Hf6Sb2As (P-62m)

The starting structure is a guess, made by putting other elements into another crystal's structure, and relaxing or resizing it with learned potentials.

Method
The geometry is from r2SCAN (our DFT code, 500 eV cutoff) under symmetry constraints. Single-point runs followed with the hybrid HSE06 (our DFT code). Values from PBEsol (our DFT code) and the machine-learned potential PET-OMat-S follow a separate relaxation.

Computing times, on virtual CPUs of a shared AMD EPYC server
Method | k-points | One run
r2SCAN (our DFT code) | 5×5×8 | 87 s on 1 CPU
r2SCAN (VASP) | 5×5×8 | not given
PBEsol (our DFT code) | 5×5×8 | 55 s on 1 CPU
v2-sregTM (VASP) | 5×5×8 | not given
r2SCAN+SOC (our DFT code) | 5×5×8 | 2 min on 2 CPUs
HSE06 (our DFT code) | 5×5×8 | 87 s on 8 CPUs
PET-OMat-S | n/a | under 1 s on 1 CPU
One run is the wall time to compute the 9-atom cell from scratch, at fixed geometry with those k-points, plus any analysis of its bands, orbitals and charges, which differs between methods.

HSE06 tends to make a metal's bands too wide and its moments too large, so a GGA is often nearer to measurement. The density of states is a broadened average over interpolated bands, and can be 20% or more from the value at the Fermi level itself.

Structure
The crystal is hexagonal (P-62m). Its primitive cell in fractional coordinates:
a, b, c = 7.513, 7.513, 3.839 Å; α, β, γ = 90°, 90°, 120°
As 0 0 0.5
Sb 0.6667 0.3333 0
Sb 0.3333 0.6667 0
Hf 0 0.7531 0
Hf 0.7531 0 0
Hf 0.2469 0.2469 0
Hf 0 0.3922 0.5
Hf 0.3922 0 0.5
Hf 0.6078 0.6078 0.5

Properties
Property | r2SCAN | HSE06 | PBEsol | PET-OMat-S
Formation energy (eV/atom) | −0.624 | n/a | −0.607 | −0.542
Volume per atom (Å³) | 20.85 | n/a | 20.38 | 21.11
Bulk modulus (GPa) | n/a | n/a | n/a | 123
Density of states at E_F (states/eV per atom) | 0.74 | 0.56 | 0.83 | n/a
Highest phonon at Γ (cm⁻¹) | n/a | n/a | 277 | 260

It has no band gap in r2SCAN, and the states at the Fermi level are mainly Hf d. It has none in HSE06 either.

Stability
At 0 K, PBEsol finds it unstable, with imaginary vibration at the zone centre (down to 32i cm⁻¹).